Relaxed crystal structures

CrO(AsO4) (P4/n), relaxed in r2SCAN+U:
{"group": "P4/n", "origin": 2, "cell": {"a": 5.981, "c": 4.773}, "sites": [["Cr", "2c", 0.25, 0.25, 0.1992], ["As", "2b", 0.25, 0.75, 0.5], ["O", "2c", 0.25, 0.25, 0.8764], ["O", "8g", 0.3393, 0.539, 0.2942]]}

CrO(AsO4) (Cc), relaxed in r2SCAN+U:
{"group": "Cc", "cell": {"a": 7.291, "b": 7.098, "c": 9.678, "beta": 127.42}, "sites": [["Cr", "4a", 0, 0.5435, 0.035], ["As", "4a", 0.0127, 0.2146, 0.2585], ["O", "4a", 0.2105, 0.0771, 0.4247], ["O", "4a", 0.7963, 0.0799, 0.0967], ["O", "4a", 0.1373, 0.3355, 0.1841], ["O", "4a", 0.8917, 0.3697, 0.3163], ["O", "4a", -0.0229, 0.7002, 0.1321]]}

CuCr2O7 (C2), relaxed in r2SCAN+U:
{"group": "C2", "cell": {"a": 7.122, "b": 8.026, "c": 4.744, "beta": 100.82}, "sites": [["Cu", "2a", 0, 0.32, 0], ["Cr", "4c", 0.2042, -0.0507, 0.4148], ["O", "2b", 0, 0.8549, 0.5], ["O", "4c", 0.1445, 0.1219, 0.2538], ["O", "4c", 0.2015, 0.3233, 0.7915], ["O", "4c", 0.3529, 0.9856, 0.7094]]}

CuCr2O7 (P1), relaxed in r2SCAN+U:
{"group": "P1", "cell": {"a": 5.524, "b": 5.239, "c": 4.752, "alpha": 99.35, "beta": 94.98, "gamma": 97.12}, "sites": [["Cu", "1a", 0, 0, 0], ["Cr", "1a", 0.574, 0.8418, 0.4084], ["Cr", "1a", 0.1625, 0.4328, 0.5791], ["O", "1a", 0.454, 0.5394, 0.498], ["O", "1a", 0.3571, 0.9551, 0.2466], ["O", "1a", 0.6788, 0.0374, 0.7002], ["O", "1a", 0.0483, 0.6776, 0.7397], ["O", "1a", 0.988, 0.3105, 0.282], ["O", "1a", 0.1876, 0.2146, 0.7831], ["O", "1a", 0.7931, 0.7967, 0.2006]]}

LiCrO(AsO4) (Pc), relaxed in r2SCAN+U:
{"group": "Pn", "cell": {"a": 6.537, "b": 4.445, "c": 6.356, "beta": 90.01}, "sites": [["Li", "2a", 0.222, 0.0322, 0], ["Cr", "2a", -0.0084, 0.6181, 0.2281], ["As", "2a", -0.0105, 0.5143, 0.7297], ["O", "2a", 0.0054, 0.2487, 0.2167], ["O", "2a", -0.0085, 0.7428, 0.5169], ["O", "2a", 0.9854, 0.7473, 0.941], ["O", "2a", 0.1981, 0.2961, 0.7463], ["O", "2a", 0.7843, 0.2874, 0.7156]]}

CuCr2O7 (P21), relaxed in r2SCAN+U:
{"group": "P2_1", "cell": {"a": 4.738, "b": 8.106, "c": 7.127, "beta": 100.81}, "sites": [["Cu", "2a", -0.0016, 0, 0.248], ["Cr", "2a", 0.3968, 0.3505, 0.4485], ["Cr", "2a", 0.4309, 0.8718, 0.9627], ["O", "2a", 0.1867, 0.4761, 0.5375], ["O", "2a", 0.2285, 0.0009, 0.052], ["O", "2a", 0.2342, 0.1796, 0.3765], ["O", "2a", 0.2709, 0.6996, 0.9237], ["O", "2a", 0.2607, 0.3428, 0.8927], ["O", "2a", 0.3227, 0.8117, 0.3968], ["O", "2a", 0.4973, 0.9496, 0.7463]]}
